Relaxed structures from a DFT study of SiH3N(CH3)2 adsorbed on Si-terminated tetragonal MoSi2(112) precovered with 16.9 Si per nm²

They can include metastable forms and reference structures, such as a clean host or a free molecule. Learned potentials proposed many of the starting structures, and made any amorphous part.

A slab (Mo24Si81), relaxed in rev-vdW-DF2 with the first 48 atoms held:
105
Lattice="12.8556 0 0 -3.222 9.6417 0 0 0 25" pbc="T T F"
Si 3.178 3.18 6
Si 9.606 3.18 6
Si -0.039 6.394 6
Si 6.389 6.394 6
Si 3.172 9.608 6
Si 9.6 9.608 6
Si 5.609 2.397 6.673
Si 12.036 2.397 6.673
Si 2.392 5.611 6.673
Si 8.82 5.611 6.673
Si -0.825 8.825 6.673
Si 5.603 8.825 6.673
Mo 1.581 1.583 7.321
Mo 8.009 1.583 7.321
Mo 4.793 4.797 7.321
Mo 11.22 4.797 7.321
Mo 1.576 8.011 7.321
Mo 8.004 8.011 7.321
Si 3.982 0.769 7.968
Si 10.41 0.769 7.968
Si 0.765 3.983 7.968
Si 7.193 3.983 7.968
Si 3.977 7.197 7.968
Si 10.404 7.197 7.968
Si 3.196 3.199 8.641
Si 9.624 3.199 8.641
Si -0.02 6.413 8.641
Si 6.407 6.413 8.641
Si 3.191 9.627 8.641
Si 9.619 9.627 8.641
Mo 5.597 2.385 9.289
Mo 12.024 2.385 9.289
Mo 2.38 5.599 9.289
Mo 8.808 5.599 9.289
Mo -0.836 8.813 9.289
Mo 5.591 8.813 9.289
Si 1.57 1.571 9.937
Si 7.997 1.571 9.937
Si 4.781 4.785 9.937
Si 11.209 4.785 9.937
Si 1.564 7.999 9.937
Si 7.992 7.999 9.937
Si 4 0.787 10.609
Si 10.428 0.787 10.609
Si 0.784 4.001 10.609
Si 7.212 4.001 10.609
Si 3.995 7.215 10.609
Si 10.423 7.215 10.609
Mo 3.19 3.184 11.305
Mo 9.614 3.183 11.29
Mo -0.027 6.404 11.333
Mo 6.392 6.392 11.272
Mo 3.182 9.627 11.281
Mo 9.596 9.614 11.278
Si 5.586 2.386 11.89
Si 12.035 2.392 11.927
Si 2.371 5.604 11.888
Si 8.822 5.616 11.876
Si -0.819 8.8 11.899
Si 5.611 8.833 11.888
Si 7.997 1.638 12.511
Si 1.622 7.997 12.524
Si 1.582 1.591 12.593
Si 4.799 4.809 12.595
Si 11.224 4.798 12.681
Si 7.974 7.979 12.656
Mo 4.034 7.247 13.176
Mo 10.435 7.235 13.245
Mo 4.055 0.74 13.254
Mo 10.347 0.847 13.337
Mo 0.838 3.996 13.281
Mo 7.185 3.983 13.257
Si 12.707 -0.001 13.776
Si 9.563 3.269 13.833
Si 6.415 6.37 13.807
Si 3.245 9.605 13.802
Si 3.233 3.087 13.924
Si -0.009 6.414 13.952
Si 2.838 5.454 14.451
Si 8.937 5.656 14.528
Si -1.19 9.329 14.483
Si 5.598 2.374 14.568
Si 11.79 2.938 14.709
Si 6.02 8.499 14.671
Si 8.277 1.078 15.044
Si 1.257 8.312 15.055
Si 1.529 2.714 15.638
Si 6.226 5.02 15.703
Si 3.425 7.617 15.728
Si 9.494 7.966 15.661
Si 11.319 0.361 15.767
Si 3.693 0.698 16.035
Si 7.767 3.207 15.958
Si 0.585 4.906 15.996
Si -1.381 6.556 16.028
Si 4.107 3.917 16.274
Si 9.676 4.734 16.688
Si 7.971 6.394 16.799
Si -1.318 8.895 16.943
Si 5.522 2.093 17.021
Si -1.13 3.6 17.034
Si 2.64 5.677 16.951
Si 6.723 8.463 16.967
Si 4.507 9.35 16.997
Si 0.066 1.478 17.111

A slab (Mo24Si81), relaxed in rev-vdW-DF2 with the first 48 atoms held:
105
Lattice="12.8556 0 0 -3.222 9.6417 0 0 0 25" pbc="T T F"
Si 3.178 3.18 6
Si 9.606 3.18 6
Si -0.039 6.394 6
Si 6.389 6.394 6
Si 3.172 9.608 6
Si 9.6 9.608 6
Si 5.609 2.397 6.673
Si 12.036 2.397 6.673
Si 2.392 5.611 6.673
Si 8.82 5.611 6.673
Si -0.825 8.825 6.673
Si 5.603 8.825 6.673
Mo 1.581 1.583 7.321
Mo 8.009 1.583 7.321
Mo 4.793 4.797 7.321
Mo 11.22 4.797 7.321
Mo 1.576 8.011 7.321
Mo 8.004 8.011 7.321
Si 3.982 0.769 7.968
Si 10.41 0.769 7.968
Si 0.765 3.983 7.968
Si 7.193 3.983 7.968
Si 3.977 7.197 7.968
Si 10.404 7.197 7.968
Si 3.196 3.199 8.641
Si 9.624 3.199 8.641
Si -0.02 6.413 8.641
Si 6.407 6.413 8.641
Si 3.191 9.627 8.641
Si 9.619 9.627 8.641
Mo 5.597 2.385 9.289
Mo 12.024 2.385 9.289
Mo 2.38 5.599 9.289
Mo 8.808 5.599 9.289
Mo -0.836 8.813 9.289
Mo 5.591 8.813 9.289
Si 1.57 1.571 9.937
Si 7.997 1.571 9.937
Si 4.781 4.785 9.937
Si 11.209 4.785 9.937
Si 1.564 7.999 9.937
Si 7.992 7.999 9.937
Si 4 0.787 10.609
Si 10.428 0.787 10.609
Si 0.784 4.001 10.609
Si 7.212 4.001 10.609
Si 3.995 7.215 10.609
Si 10.423 7.215 10.609
Mo 6.4 6.399 11.241
Mo 3.201 3.19 11.293
Mo 9.613 3.16 11.284
Mo -0.032 6.402 11.312
Mo 3.171 9.633 11.286
Mo 9.614 9.625 11.312
Si 5.586 2.398 11.93
Si 12.048 2.374 11.907
Si 8.816 5.607 11.878
Si 5.607 8.81 11.905
Si 2.358 5.62 12.022
Si -0.823 8.796 11.986
Si 8.015 1.596 12.491
Si 4.831 4.828 12.506
Si 1.605 1.617 12.568
Si 11.211 4.795 12.634
Si 1.587 7.992 12.583
Si 7.981 7.969 12.641
Mo 0.765 3.964 13.195
Mo 7.221 4.011 13.191
Mo 10.382 7.165 13.171
Mo 4.051 7.268 13.186
Mo 10.431 0.808 13.336
Mo 4.067 0.823 13.361
Si 9.507 3.192 13.838
Si 3.18 3.417 13.81
Si 6.424 6.327 13.78
Si 3.215 9.542 13.831
Si 9.606 9.526 13.826
Si -0.15 6.444 13.937
Si 11.753 2.885 14.568
Si 9.111 5.461 14.567
Si 6.069 8.479 14.603
Si 6.044 2.261 14.67
Si 2.082 0.196 14.858
Si 8.406 1.184 15.016
Si 4.051 5.406 14.988
Si 0.851 8.366 15.042
Si 1.338 2.928 15.445
Si 3.023 7.614 15.649
Si 9.693 7.807 15.627
Si 6.396 4.718 15.653
Si 11.377 0.222 15.82
Si 3.57 2.029 15.797
Si 0.795 5.194 15.805
Si -1.072 4.01 16.71
Si 7.953 6.354 16.695
Si -1.027 8.268 16.749
Si 4.426 9.194 16.699
Si 9.485 4.58 16.876
Si -0.178 1.827 17.011
Si 6.761 1.797 17.05
Si 6.638 8.379 16.965
Si 9.054 2.306 17.089
Si 2.785 5.638 17.065
Si 4.98 3.394 17.184
Si 2.09 0.915 17.394

A slab (Mo24Si81), relaxed in rev-vdW-DF2 with the first 48 atoms held:
105
Lattice="12.8556 0 0 -3.222 9.6417 0 0 0 25" pbc="T T F"
Si 3.178 3.18 6
Si 9.606 3.18 6
Si -0.039 6.394 6
Si 6.389 6.394 6
Si 3.172 9.608 6
Si 9.6 9.608 6
Si 5.609 2.397 6.673
Si 12.036 2.397 6.673
Si 2.392 5.611 6.673
Si 8.82 5.611 6.673
Si -0.825 8.825 6.673
Si 5.603 8.825 6.673
Mo 1.581 1.583 7.321
Mo 8.009 1.583 7.321
Mo 4.793 4.797 7.321
Mo 11.22 4.797 7.321
Mo 1.576 8.011 7.321
Mo 8.004 8.011 7.321
Si 3.982 0.769 7.968
Si 10.41 0.769 7.968
Si 0.765 3.983 7.968
Si 7.193 3.983 7.968
Si 3.977 7.197 7.968
Si 10.404 7.197 7.968
Si 3.196 3.199 8.641
Si 9.624 3.199 8.641
Si -0.02 6.413 8.641
Si 6.407 6.413 8.641
Si 3.191 9.627 8.641
Si 9.619 9.627 8.641
Mo 5.597 2.385 9.289
Mo 12.024 2.385 9.289
Mo 2.38 5.599 9.289
Mo 8.808 5.599 9.289
Mo -0.836 8.813 9.289
Mo 5.591 8.813 9.289
Si 1.57 1.571 9.937
Si 7.997 1.571 9.937
Si 4.781 4.785 9.937
Si 11.209 4.785 9.937
Si 1.564 7.999 9.937
Si 7.992 7.999 9.937
Si 4 0.787 10.609
Si 10.428 0.787 10.609
Si 0.784 4.001 10.609
Si 7.212 4.001 10.609
Si 3.995 7.215 10.609
Si 10.423 7.215 10.609
Mo 3.181 3.184 11.287
Mo 9.599 3.18 11.293
Mo -0.018 6.397 11.289
Mo 6.408 6.416 11.271
Mo 3.172 9.629 11.268
Mo 9.613 9.627 11.312
Si 5.581 2.413 11.889
Si 12.032 2.409 11.913
Si 2.37 5.604 11.918
Si -0.82 8.805 11.918
Si 5.608 8.825 11.924
Si 8.824 5.589 11.966
Si 1.624 7.993 12.444
Si 8.019 8.074 12.547
Si 1.579 1.588 12.597
Si 8.008 1.609 12.612
Si 4.77 4.821 12.584
Si 11.155 4.774 12.73
Mo 7.098 3.996 13.219
Mo -2.371 7.233 13.206
Mo 3.988 7.256 13.162
Mo 4.055 0.744 13.289
Mo 10.432 0.842 13.262
Mo 0.808 3.975 13.272
Si 6.545 6.417 13.743
Si 3.193 3.16 13.842
Si 3.208 9.606 13.76
Si 9.464 3.208 13.878
Si 0.019 6.386 13.854
Si 9.549 9.539 13.916
Si 11.662 2.929 14.586
Si 2.91 5.391 14.564
Si -1.071 9.255 14.572
Si 5.934 2.187 14.652
Si 5.381 9.436 14.657
Si 8.687 6.797 14.858
Si 1.338 8.243 14.863
Si 1.221 2.647 15.502
Si 5.934 4.657 15.496
Si 5.129 6.968 15.588
Si 11.104 0.252 15.677
Si -1.654 6.579 15.673
Si 3.406 1.609 15.753
Si 8.157 3.868 15.843
Si 0.497 5.001 15.948
Si 3.012 7.661 16.494
Si -0.606 8.491 16.812
Si 6.865 2.144 16.89
Si 11.533 3.834 16.892
Si 6.45 8.426 16.928
Si 4.391 9.579 16.935
Si -0.448 1.672 17.023
Si 4.698 3.238 17.019
Si 9.662 5.247 17.012
Si 2.583 5.324 16.983
Si 8.545 7.362 17.243
Si -2.795 9.158 17.216

A slab (Mo24Si81), relaxed in rev-vdW-DF2 with the first 48 atoms held:
105
Lattice="12.8556 0 0 -3.222 9.6417 0 0 0 25" pbc="T T F"
Si 3.178 3.18 6
Si 9.606 3.18 6
Si -0.039 6.394 6
Si 6.389 6.394 6
Si 3.172 9.608 6
Si 9.6 9.608 6
Si 5.609 2.397 6.673
Si 12.036 2.397 6.673
Si 2.392 5.611 6.673
Si 8.82 5.611 6.673
Si -0.825 8.825 6.673
Si 5.603 8.825 6.673
Mo 1.581 1.583 7.321
Mo 8.009 1.583 7.321
Mo 4.793 4.797 7.321
Mo 11.22 4.797 7.321
Mo 1.576 8.011 7.321
Mo 8.004 8.011 7.321
Si 3.982 0.769 7.968
Si 10.41 0.769 7.968
Si 0.765 3.983 7.968
Si 7.193 3.983 7.968
Si 3.977 7.197 7.968
Si 10.404 7.197 7.968
Si 3.196 3.199 8.641
Si 9.624 3.199 8.641
Si -0.02 6.413 8.641
Si 6.407 6.413 8.641
Si 3.191 9.627 8.641
Si 9.619 9.627 8.641
Mo 5.597 2.385 9.289
Mo 12.024 2.385 9.289
Mo 2.38 5.599 9.289
Mo 8.808 5.599 9.289
Mo -0.836 8.813 9.289
Mo 5.591 8.813 9.289
Si 1.57 1.571 9.937
Si 7.997 1.571 9.937
Si 4.781 4.785 9.937
Si 11.209 4.785 9.937
Si 1.564 7.999 9.937
Si 7.992 7.999 9.937
Si 4 0.787 10.609
Si 10.428 0.787 10.609
Si 0.784 4.001 10.609
Si 7.212 4.001 10.609
Si 3.995 7.215 10.609
Si 10.423 7.215 10.609
Mo 3.194 3.181 11.289
Mo 9.624 3.179 11.283
Mo -0.04 6.402 11.264
Mo 6.383 6.4 11.262
Mo 3.181 9.626 11.302
Mo 9.6 9.617 11.31
Si 5.601 2.402 11.874
Si 12.037 2.382 11.926
Si 2.354 5.619 11.873
Si 8.817 5.615 11.897
Si -0.825 8.787 11.922
Si 5.613 8.829 11.907
Si 8.012 1.628 12.52
Si 1.586 7.984 12.474
Si 1.576 1.603 12.624
Si -1.599 4.835 12.618
Si 4.78 4.823 12.589
Si 8 7.975 12.703
Mo 0.835 4.029 13.204
Mo 7.223 3.997 13.22
Mo 10.431 7.21 13.229
Mo 3.982 7.256 13.229
Mo 4.037 0.756 13.321
Mo 10.379 0.838 13.369
Si 6.463 0.014 13.829
Si 9.575 3.211 13.795
Si 6.374 6.364 13.754
Si 12.846 0.009 13.854
Si 3.198 3.153 13.869
Si -0.142 6.263 14.263
Si 2.586 5.524 14.432
Si 5.551 2.523 14.514
Si 9.177 5.472 14.647
Si -1.007 9.036 14.563
Si -1.019 3.048 14.677
Si 6.131 8.463 14.659
Si 1.335 8.243 14.89
Si 8.309 1.03 15.081
Si 1.372 3.311 15.669
Si 6.383 5.103 15.708
Si 9.614 7.824 15.662
Si 11.444 0.327 15.808
Si 3.341 1.51 15.886
Si 3.395 7.551 15.855
Si 7.606 3.102 15.974
Si 4.216 4.101 16.328
Si -0.121 6.017 16.7
Si 2.291 5.5 16.821
Si -1.196 8.258 16.838
Si 9.356 4.486 16.903
Si 8.035 6.455 16.862
Si 0.008 1.838 17.002
Si 5.415 2.166 17.037
Si -1.215 3.923 16.969
Si 6.728 8.481 16.974
Si 4.513 9.357 17.084
Si 2.129 0.808 17.862

A slab (C2H9Mo24NSi82), relaxed in rev-vdW-DF2 with the first 48 atoms held:
118
Lattice="12.8556 0 0 -3.222 9.6417 0 0 0 30" pbc="T T F"
Si 3.178 3.18 6
Si 9.606 3.18 6
Si -0.039 6.394 6
Si 6.389 6.394 6
Si 3.172 9.608 6
Si 9.6 9.608 6
Si 5.609 2.397 6.673
Si 12.036 2.397 6.673
Si 2.392 5.611 6.673
Si 8.82 5.611 6.673
Si -0.825 8.825 6.673
Si 5.603 8.825 6.673
Mo 1.581 1.583 7.321
Mo 8.009 1.583 7.321
Mo 4.793 4.797 7.321
Mo 11.22 4.797 7.321
Mo 1.576 8.011 7.321
Mo 8.004 8.011 7.321
Si 3.982 0.769 7.968
Si 10.41 0.769 7.968
Si 0.765 3.983 7.968
Si 7.193 3.983 7.968
Si 3.977 7.197 7.968
Si 10.404 7.197 7.968
Si 3.196 3.199 8.641
Si 9.624 3.199 8.641
Si -0.02 6.413 8.641
Si 6.407 6.413 8.641
Si 3.191 9.627 8.641
Si 9.619 9.627 8.641
Mo 5.597 2.385 9.289
Mo 12.024 2.385 9.289
Mo 2.38 5.599 9.289
Mo 8.808 5.599 9.289
Mo -0.836 8.813 9.289
Mo 5.591 8.813 9.289
Si 1.57 1.571 9.937
Si 7.997 1.571 9.937
Si 4.781 4.785 9.937
Si 11.209 4.785 9.937
Si 1.564 7.999 9.937
Si 7.992 7.999 9.937
Si 4 0.787 10.609
Si 10.428 0.787 10.609
Si 0.784 4.001 10.609
Si 7.212 4.001 10.609
Si 3.995 7.215 10.609
Si 10.423 7.215 10.609
Mo 3.175 3.189 11.291
Mo 9.599 3.183 11.29
Mo -0.019 6.383 11.293
Mo 6.418 6.425 11.308
Mo 3.166 9.628 11.266
Mo 9.628 9.635 11.307
Si 5.576 2.418 11.889
Si 12.018 2.409 11.904
Si 2.377 5.59 11.917
Si -0.823 8.792 11.919
Si 5.599 8.818 11.932
Si 8.817 5.588 12.009
Si 1.63 7.981 12.403
Si 1.632 1.589 12.517
Si 8.016 8.091 12.502
Si 7.997 1.607 12.591
Si 4.77 4.827 12.607
Si 11.135 4.783 12.73
Mo 10.403 0.838 13.233
Mo 7.086 3.99 13.239
Mo -2.358 7.265 13.249
Mo 3.977 7.25 13.172
Mo 4.055 0.71 13.266
Mo 0.804 3.941 13.316
Si 0.026 6.368 13.843
Si 6.642 6.43 13.825
Si 3.216 9.618 13.751
Si 3.212 3.146 13.865
Si 9.414 3.171 13.885
Si 9.585 9.614 13.873
Si 11.603 2.978 14.563
Si 2.886 5.366 14.572
Si -0.927 9.064 14.631
Si 5.937 2.165 14.66
Si 5.362 9.387 14.688
Si 1.497 8.128 14.806
Si 8.663 7.367 15.029
Si 1.128 1.999 15.125
Si 5.946 4.673 15.512
Si 11.02 0.01 15.587
Si 5.049 6.954 15.621
Si 3.444 1.553 15.732
Si -1.69 6.441 15.68
Si 8.12 3.782 15.88
Si 0.394 4.917 15.868
Si 2.932 7.643 16.65
Si -0.427 1.345 16.897
Si 6.78 2.102 16.925
Si 11.597 3.55 16.92
Si -0.594 8.279 16.851
Si 4.61 3.281 16.992
Si 9.736 5.072 17.01
Si 2.494 5.286 16.965
Si 6.424 8.325 17.018
Si 4.358 9.542 16.971
Si 8.602 7.164 17.473
Si -2.667 8.98 17.703
H 1.741 2.083 18.978
H 3.498 0.341 19.327
H -0.906 7.649 19.725
N -2.298 9.258 19.654
Si 2.216 0.926 19.779
H 12.182 1 19.909
H 10.269 7.214 20.154
H 8.529 8.931 20.187
C 12.529 0.051 20.343
C -1.806 7.983 20.26
H 2.238 1.246 21.238
H -1.579 8.133 21.328
H 12.713 0.177 21.421

A slab (C2H9Mo24NSi82), relaxed in rev-vdW-DF2 with the first 48 atoms held:
118
Lattice="12.8556 0 0 -3.222 9.6417 0 0 0 30" pbc="T T F"
Si 3.178 3.18 6
Si 9.606 3.18 6
Si -0.039 6.394 6
Si 6.389 6.394 6
Si 3.172 9.608 6
Si 9.6 9.608 6
Si 5.609 2.397 6.673
Si 12.036 2.397 6.673
Si 2.392 5.611 6.673
Si 8.82 5.611 6.673
Si -0.825 8.825 6.673
Si 5.603 8.825 6.673
Mo 1.581 1.583 7.321
Mo 8.009 1.583 7.321
Mo 4.793 4.797 7.321
Mo 11.22 4.797 7.321
Mo 1.576 8.011 7.321
Mo 8.004 8.011 7.321
Si 3.982 0.769 7.968
Si 10.41 0.769 7.968
Si 0.765 3.983 7.968
Si 7.193 3.983 7.968
Si 3.977 7.197 7.968
Si 10.404 7.197 7.968
Si 3.196 3.199 8.641
Si 9.624 3.199 8.641
Si -0.02 6.413 8.641
Si 6.407 6.413 8.641
Si 3.191 9.627 8.641
Si 9.619 9.627 8.641
Mo 5.597 2.385 9.289
Mo 12.024 2.385 9.289
Mo 2.38 5.599 9.289
Mo 8.808 5.599 9.289
Mo -0.836 8.813 9.289
Mo 5.591 8.813 9.289
Si 1.57 1.571 9.937
Si 7.997 1.571 9.937
Si 4.781 4.785 9.937
Si 11.209 4.785 9.937
Si 1.564 7.999 9.937
Si 7.992 7.999 9.937
Si 4 0.787 10.609
Si 10.428 0.787 10.609
Si 0.784 4.001 10.609
Si 7.212 4.001 10.609
Si 3.995 7.215 10.609
Si 10.423 7.215 10.609
Mo 3.175 3.189 11.291
Mo 9.599 3.183 11.29
Mo -0.019 6.383 11.293
Mo 6.418 6.425 11.308
Mo 3.167 9.628 11.266
Mo 9.628 9.635 11.306
Si 5.575 2.418 11.889
Si 12.018 2.409 11.903
Si 2.377 5.59 11.918
Si -0.824 8.792 11.92
Si 5.599 8.819 11.932
Si 8.817 5.588 12.009
Si 1.63 7.981 12.404
Si 1.631 1.59 12.517
Si 8.016 8.091 12.502
Si 7.997 1.607 12.591
Si 4.77 4.828 12.607
Si 11.134 4.785 12.729
Mo 10.403 0.839 13.232
Mo 7.087 3.99 13.24
Mo -2.358 7.266 13.249
Mo 3.977 7.25 13.172
Mo 4.055 0.71 13.266
Mo 0.804 3.942 13.315
Si 0.025 6.37 13.844
Si 6.644 6.43 13.825
Si 3.216 9.616 13.75
Si 3.212 3.148 13.865
Si 9.414 3.171 13.885
Si 9.583 9.614 13.872
Si 11.603 2.98 14.563
Si 2.885 5.368 14.572
Si -0.929 9.068 14.632
Si 5.94 2.164 14.658
Si 5.361 9.387 14.689
Si 1.493 8.131 14.807
Si 8.663 7.369 15.032
Si 1.128 2 15.124
Si 5.946 4.673 15.513
Si 11.018 0.01 15.586
Si 5.05 6.954 15.62
Si 3.445 1.558 15.729
Si -1.692 6.442 15.68
Si 8.121 3.782 15.882
Si 0.392 4.918 15.868
Si 2.933 7.642 16.647
Si -0.427 1.346 16.893
Si 6.778 2.101 16.924
Si 11.598 3.551 16.921
Si -0.597 8.278 16.853
Si 4.609 3.284 16.994
Si 9.736 5.073 17.012
Si 2.491 5.287 16.965
Si 6.424 8.325 17.019
Si 4.358 9.54 16.974
Si 8.603 7.165 17.478
Si -2.668 8.984 17.706
H 1.743 2.1 18.942
H 3.501 0.362 19.317
H -0.904 7.676 19.735
N -2.295 9.284 19.652
Si 2.218 0.955 19.759
H 12.188 1.031 19.899
H 10.275 7.248 20.189
H 8.531 8.965 20.188
C 12.532 0.085 20.339
C -1.799 8.018 20.274
H 2.239 1.293 21.214
H -1.56 8.185 21.336
H 12.717 0.217 21.416

A slab (C2H9Mo24NSi82), relaxed in rev-vdW-DF2 with the first 48 atoms held:
118
Lattice="12.8556 0 0 -3.222 9.6417 0 0 0 30" pbc="T T F"
Si 3.178 3.18 6
Si 9.606 3.18 6
Si -0.039 6.394 6
Si 6.389 6.394 6
Si 3.172 9.608 6
Si 9.6 9.608 6
Si 5.609 2.397 6.673
Si 12.036 2.397 6.673
Si 2.392 5.611 6.673
Si 8.82 5.611 6.673
Si -0.825 8.825 6.673
Si 5.603 8.825 6.673
Mo 1.581 1.583 7.321
Mo 8.009 1.583 7.321
Mo 4.793 4.797 7.321
Mo 11.22 4.797 7.321
Mo 1.576 8.011 7.321
Mo 8.004 8.011 7.321
Si 3.982 0.769 7.968
Si 10.41 0.769 7.968
Si 0.765 3.983 7.968
Si 7.193 3.983 7.968
Si 3.977 7.197 7.968
Si 10.404 7.197 7.968
Si 3.196 3.199 8.641
Si 9.624 3.199 8.641
Si -0.02 6.413 8.641
Si 6.407 6.413 8.641
Si 3.191 9.627 8.641
Si 9.619 9.627 8.641
Mo 5.597 2.385 9.289
Mo 12.024 2.385 9.289
Mo 2.38 5.599 9.289
Mo 8.808 5.599 9.289
Mo -0.836 8.813 9.289
Mo 5.591 8.813 9.289
Si 1.57 1.571 9.937
Si 7.997 1.571 9.937
Si 4.781 4.785 9.937
Si 11.209 4.785 9.937
Si 1.564 7.999 9.937
Si 7.992 7.999 9.937
Si 4 0.787 10.609
Si 10.428 0.787 10.609
Si 0.784 4.001 10.609
Si 7.212 4.001 10.609
Si 3.995 7.215 10.609
Si 10.423 7.215 10.609
Mo 3.175 3.189 11.291
Mo 9.599 3.183 11.29
Mo -0.019 6.383 11.293
Mo 6.417 6.425 11.307
Mo 3.167 9.628 11.266
Mo 9.628 9.635 11.307
Si 5.575 2.418 11.889
Si 12.018 2.409 11.904
Si 2.377 5.59 11.918
Si -0.824 8.792 11.919
Si 5.599 8.819 11.932
Si 8.817 5.588 12.009
Si 1.63 7.982 12.403
Si 1.631 1.59 12.518
Si 8.016 8.091 12.502
Si 7.997 1.607 12.591
Si 4.77 4.827 12.606
Si 11.134 4.784 12.73
Mo 10.403 0.838 13.235
Mo 7.086 3.991 13.238
Mo -2.357 7.266 13.249
Mo 3.977 7.25 13.173
Mo 4.054 0.711 13.267
Mo 0.803 3.941 13.316
Si 0.026 6.369 13.843
Si 6.638 6.43 13.822
Si 3.216 9.618 13.751
Si 3.211 3.147 13.866
Si 9.414 3.171 13.883
Si 9.583 9.613 13.873
Si 11.603 2.978 14.564
Si 2.887 5.367 14.573
Si -0.93 9.066 14.63
Si 5.936 2.166 14.658
Si 5.362 9.388 14.689
Si 1.496 8.128 14.806
Si 8.66 7.362 15.025
Si 1.125 1.997 15.128
Si 5.944 4.675 15.51
Si 11.022 0.009 15.591
Si 5.045 6.955 15.62
Si 3.442 1.554 15.731
Si -1.688 6.442 15.684
Si 8.117 3.779 15.877
Si 0.391 4.917 15.868
Si 2.93 7.646 16.652
Si -0.427 1.348 16.905
Si 6.775 2.103 16.925
Si 11.593 3.554 16.922
Si -0.6 8.288 16.855
Si 4.606 3.283 16.987
Si 9.729 5.07 17.005
Si 2.488 5.289 16.966
Si 6.421 8.323 17.017
Si 4.357 9.543 16.973
Si 8.594 7.155 17.464
Si -2.679 8.967 17.703
H 2.741 0.585 19.227
H 1.332 1.678 19.365
N -2.33 9.261 19.663
C 1.819 0.787 19.791
H -0.178 7.645 19.839
H 11.993 0.789 19.88
H 10.422 6.62 20.059
H 8.56 8.697 20.256
Si -1.55 7.767 20.384
C 9.238 9.556 20.358
H 2.056 0.97 20.851
H 12.64 0.126 21.424
H -1.536 8.045 21.852

A slab (C2H9Mo24NSi82), relaxed in rev-vdW-DF2 with the first 48 atoms held:
118
Lattice="12.8556 0 0 -3.222 9.6417 0 0 0 30" pbc="T T F"
Si 3.178 3.18 6
Si 9.606 3.18 6
Si -0.039 6.394 6
Si 6.389 6.394 6
Si 3.172 9.608 6
Si 9.6 9.608 6
Si 5.609 2.397 6.673
Si 12.036 2.397 6.673
Si 2.392 5.611 6.673
Si 8.82 5.611 6.673
Si -0.825 8.825 6.673
Si 5.603 8.825 6.673
Mo 1.581 1.583 7.321
Mo 8.009 1.583 7.321
Mo 4.793 4.797 7.321
Mo 11.22 4.797 7.321
Mo 1.576 8.011 7.321
Mo 8.004 8.011 7.321
Si 3.982 0.769 7.968
Si 10.41 0.769 7.968
Si 0.765 3.983 7.968
Si 7.193 3.983 7.968
Si 3.977 7.197 7.968
Si 10.404 7.197 7.968
Si 3.196 3.199 8.641
Si 9.624 3.199 8.641
Si -0.02 6.413 8.641
Si 6.407 6.413 8.641
Si 3.191 9.627 8.641
Si 9.619 9.627 8.641
Mo 5.597 2.385 9.289
Mo 12.024 2.385 9.289
Mo 2.38 5.599 9.289
Mo 8.808 5.599 9.289
Mo -0.836 8.813 9.289
Mo 5.591 8.813 9.289
Si 1.57 1.571 9.937
Si 7.997 1.571 9.937
Si 4.781 4.785 9.937
Si 11.209 4.785 9.937
Si 1.564 7.999 9.937
Si 7.992 7.999 9.937
Si 4 0.787 10.609
Si 10.428 0.787 10.609
Si 0.784 4.001 10.609
Si 7.212 4.001 10.609
Si 3.995 7.215 10.609
Si 10.423 7.215 10.609
Mo 3.175 3.189 11.29
Mo 9.599 3.183 11.29
Mo -0.019 6.383 11.292
Mo 6.417 6.425 11.307
Mo 3.167 9.628 11.267
Mo 9.628 9.635 11.308
Si 5.575 2.418 11.89
Si 12.018 2.409 11.903
Si 2.376 5.59 11.917
Si -0.824 8.792 11.92
Si 5.599 8.819 11.932
Si 8.817 5.588 12.008
Si 1.629 7.982 12.403
Si 1.631 1.59 12.518
Si 8.016 8.091 12.502
Si 7.998 1.607 12.59
Si 4.77 4.827 12.605
Si 11.135 4.783 12.73
Mo 10.404 0.838 13.234
Mo 7.087 3.99 13.238
Mo -2.357 7.264 13.249
Mo 3.976 7.25 13.173
Mo 4.054 0.71 13.267
Mo 0.803 3.942 13.314
Si 0.025 6.369 13.844
Si 6.638 6.43 13.82
Si 3.217 9.619 13.751
Si 3.209 3.147 13.864
Si 9.415 3.17 13.885
Si 9.587 9.613 13.874
Si 11.605 2.974 14.563
Si 2.884 5.367 14.571
Si -0.925 9.063 14.64
Si 5.936 2.165 14.659
Si 5.362 9.392 14.693
Si 1.498 8.127 14.804
Si 8.658 7.361 15.019
Si 1.124 1.997 15.126
Si 5.949 4.675 15.511
Si 11.023 0.009 15.589
Si 5.046 6.953 15.615
Si 3.442 1.56 15.728
Si -1.693 6.44 15.683
Si 8.119 3.774 15.88
Si 0.393 4.917 15.868
Si 2.934 7.64 16.647
Si -0.427 1.346 16.905
Si 6.773 2.1 16.927
Si 11.598 3.55 16.92
Si -0.61 8.278 16.867
Si 4.604 3.287 16.986
Si 9.733 5.064 17.009
Si 2.493 5.285 16.964
Si 6.418 8.323 17.013
Si 4.354 9.54 16.978
Si 8.581 7.149 17.454
Si -2.7 8.962 17.705
H 2.784 0.381 19.305
H 1.466 1.584 19.411
H -0.891 7.669 19.722
N -2.361 9.199 19.68
C 1.864 0.655 19.844
H 11.692 1.298 19.93
H 10.306 7.119 20.1
H 7.972 8.528 20.25
C -1.82 7.928 20.252
Si 12.144 0.001 20.489
H 2.091 0.803 20.911
H -1.612 8.053 21.326
H 12.482 0.121 21.939
